Relaxed point defects in Zr2V2C3 (C2/m)

Each is one defect in a periodic cell, named by the atoms that it adds and removes. Nearby atoms may have rearranged, and its site needn't be the most stable one. Unless it was free, the lattice is the bulk crystal's, which may come from another functional.

One interstitial Ni atom (C30NiV20Zr20), relaxed in r2SCAN with the lattice free:
71
Lattice="3.7649 7.9637 5.0386 -3.7649 7.9637 -5.0385 -3.4014 0 10.129" pbc="T T T"
V -2.55 7.977 -3.4
C -2.298 4.795 -1.343
C -2.258 7.977 -1.344
C -2.298 11.159 -1.343
Zr -3.939 6.353 -0.732
Zr -3.939 9.601 -0.732
Zr -1.484 4.79 0.816
Zr -1.493 7.977 0.811
Zr -1.484 11.164 0.816
C -3.139 6.381 1.372
C -3.139 9.573 1.372
V 1.104 3.208 1.693
V 1.091 6.379 1.694
V -4.373 7.977 1.738
V 1.091 9.576 1.694
V 1.104 12.746 1.693
Ni -0.841 0.013 2.524
V -2.787 3.208 3.355
V -2.775 6.378 3.355
V -2.775 9.576 3.355
V -2.787 12.746 3.355
C -3.997 4.786 3.733
C 1.455 6.381 3.677
C -3.991 7.977 3.73
C 1.455 9.573 3.677
C -3.997 11.168 3.733
Zr -0.199 4.79 4.233
Zr -0.191 7.977 4.238
Zr -0.199 11.164 4.233
Zr -5.652 6.38 4.254
Zr -5.652 9.574 4.254
C -7.126 7.977 5.026
C -1.724 0.013 5.113
C -1.694 3.197 5.061
C -1.689 6.381 5.052
C -1.689 9.573 5.052
C -1.694 12.757 5.061
Zr 2.255 6.353 5.781
Zr 2.255 9.601 5.781
Zr -3.179 4.786 5.874
Zr -3.168 7.977 5.861
Zr -3.179 11.168 5.874
C 0.615 4.795 6.392
C -4.816 6.354 6.398
C 0.574 7.977 6.393
C -4.816 9.6 6.398
C 0.615 11.159 6.392
V -0.609 3.21 6.775
V -0.62 6.382 6.766
V -0.62 9.572 6.766
V -0.609 12.744 6.775
V -4.476 3.21 8.403
V -4.465 6.382 8.411
V 0.867 7.977 8.448
V -4.465 9.572 8.411
V -4.476 12.744 8.403
C -0.269 6.354 8.779
C -0.269 9.6 8.779
Zr -1.906 4.786 9.303
Zr -1.916 7.977 9.317
Zr -1.906 11.168 9.303
C -3.391 3.197 10.117
C -3.395 6.381 10.125
C -3.395 9.573 10.125
C -3.391 12.757 10.117
Zr 0.567 6.38 10.923
Zr 0.567 9.574 10.923
C -1.088 4.786 11.445
C -1.094 7.977 11.448
C -1.088 11.168 11.445
V -0.712 7.977 13.44
